Relaxed surfaces of TaRhO4 (I41md)

Miller indices refer to the conventional cell with roughly a = 6.6 Å, c = 6.0 Å. A slab's termination, or an adsorbate's site, needn't be the most stable one. Unless it was free, the lattice is the bulk crystal's, which may come from another functional.

A (100) slab (32 O, 8 Rh and 8 Ta atoms), relaxed in r2SCAN+rVV10:
48
Lattice="6.0195 0 0 0 6.664 0 0 0 27.5867" pbc="T T F"
O 1.495 0 7.325
O 4.523 0 7.481
Ta 0.063 0 8.467
Rh 2.961 0 8.726
O 2.881 2.013 8.692
O 0.046 2.07 8.686
O 0.046 4.594 8.686
O 2.881 4.651 8.692
Rh 4.449 3.332 8.843
Ta 1.519 3.332 9.055
O 1.36 0 10.03
O 4.523 0 10.055
O 4.434 3.332 10.798
O 1.533 3.332 10.903
Ta 4.574 0 11.932
Rh 1.494 0 12.015
O 3.056 1.336 12.093
O 5.953 1.339 12.109
O 3.056 5.328 12.093
O 5.953 5.325 12.109
Rh 5.999 3.332 12.165
Ta 3.117 3.332 12.303
O 1.552 3.332 13.461
O 4.502 3.332 13.559
O 1.492 0 14.028
O 4.562 0 14.126
Ta 0.107 0 15.284
Rh 2.989 0 15.421
O 0.046 1.996 15.494
O 2.944 1.993 15.478
O 0.046 4.668 15.494
O 2.944 4.671 15.478
Rh 4.504 3.332 15.572
Ta 1.565 3.332 15.655
O 4.543 0 16.684
O 1.424 0 16.789
O 1.513 3.332 17.532
O 4.37 3.332 17.557
Ta 4.529 0 18.531
Rh 1.439 0 18.744
O 3.055 1.262 18.9
O 5.891 1.319 18.895
Rh 5.971 3.332 18.86
O 5.891 5.345 18.895
O 3.055 5.402 18.9
Ta 3.072 3.332 19.12
O 1.513 3.332 20.105
O 4.505 3.332 20.261
